Crystal record: Ba2SbAs3P2 (P1)

Ba2SbAs3P2 was built from BaAs2P (C2/m; itself a constructed crystal) by replacing 25% of the As by Sb in an ordered pattern.

How was it computed?
VASP relaxed the cell in HSE06, with PBE PAW potentials (P, As, Sb_GW, Ba_sv_GW), a 520 eV cutoff, Gaussian smearing of 0.1 eV, 25% exact exchange screened at 0.2 1/Å, and energies, forces and stresses corrected to twice the k-points along each axis by r2SCAN's change. A copy was also relaxed with r2SCAN (VASP) and the machine-learned potential PET-OMAD-S.

Computing times, on virtual CPUs of a shared AMD EPYC server
Method | k-points | One run
HSE06 (VASP) | 2×2×3 | 5.8 min on 6 CPUs
r2SCAN (VASP) | 6×6×9 | 5.8 min on 16 CPUs
PET-OMAD-S | n/a | under 1 s on 1 CPU
One run is the wall time to compute the 8-atom cell from scratch, at fixed geometry with those k-points, plus any analysis of its bands, orbitals and charges, which differs between methods. Semilocal runs correct the energies, forces and stresses of HSE06 (VASP) for a coarse k-mesh, and a single run's time leaves them out.

Spin-orbit coupling is left out of the properties listed below, though the crystal holds Sb. The formation energy's elemental references include orthorhombic P. The HSE06 k-mesh is coarse, which can put its gap about 0.05 eV off.

Where are the atoms?
The crystal is triclinic (P1). Its primitive cell in extended XYZ format, in Å:
8
Lattice="6.0319 -4.0981 0.0093 5.9964 4.0458 0.0069 -2.0246 0.0075 4.605" pbc="T T T"
P 4.89 0.015 0.016
P 7.086 0.094 0.079
Sb 5.696 -1.971 3.409
As 4.306 1.876 1.262
As 4.35 -1.927 1.155
As 5.595 1.899 3.339
Ba 1.481 -0.157 1.524
Ba 8.636 -0.017 3.097

What is known of its stability?
At 0 K, PET-OMAD-S finds no imaginary vibration in a supercell of 64 atoms. Its HSE06 energy of mixing from BaAs2P and BaSb2P in the C2/m structure is +11 meV/atom.

What does the calculation predict?
Property | HSE06 | r2SCAN | PET-OMAD-S
Band gap (eV) | 0.84 | 0.54 | n/a
Formation energy (eV/atom) | −0.702 | −0.744 | −0.594
Volume per atom (Å³) | 28.21 | 28.56 | 27.34
Bulk modulus (GPa) | n/a | n/a | 38

In HSE06 the gap is indirect. PBEsol in the program VASP disagrees on the band gap, giving 0.05 eV.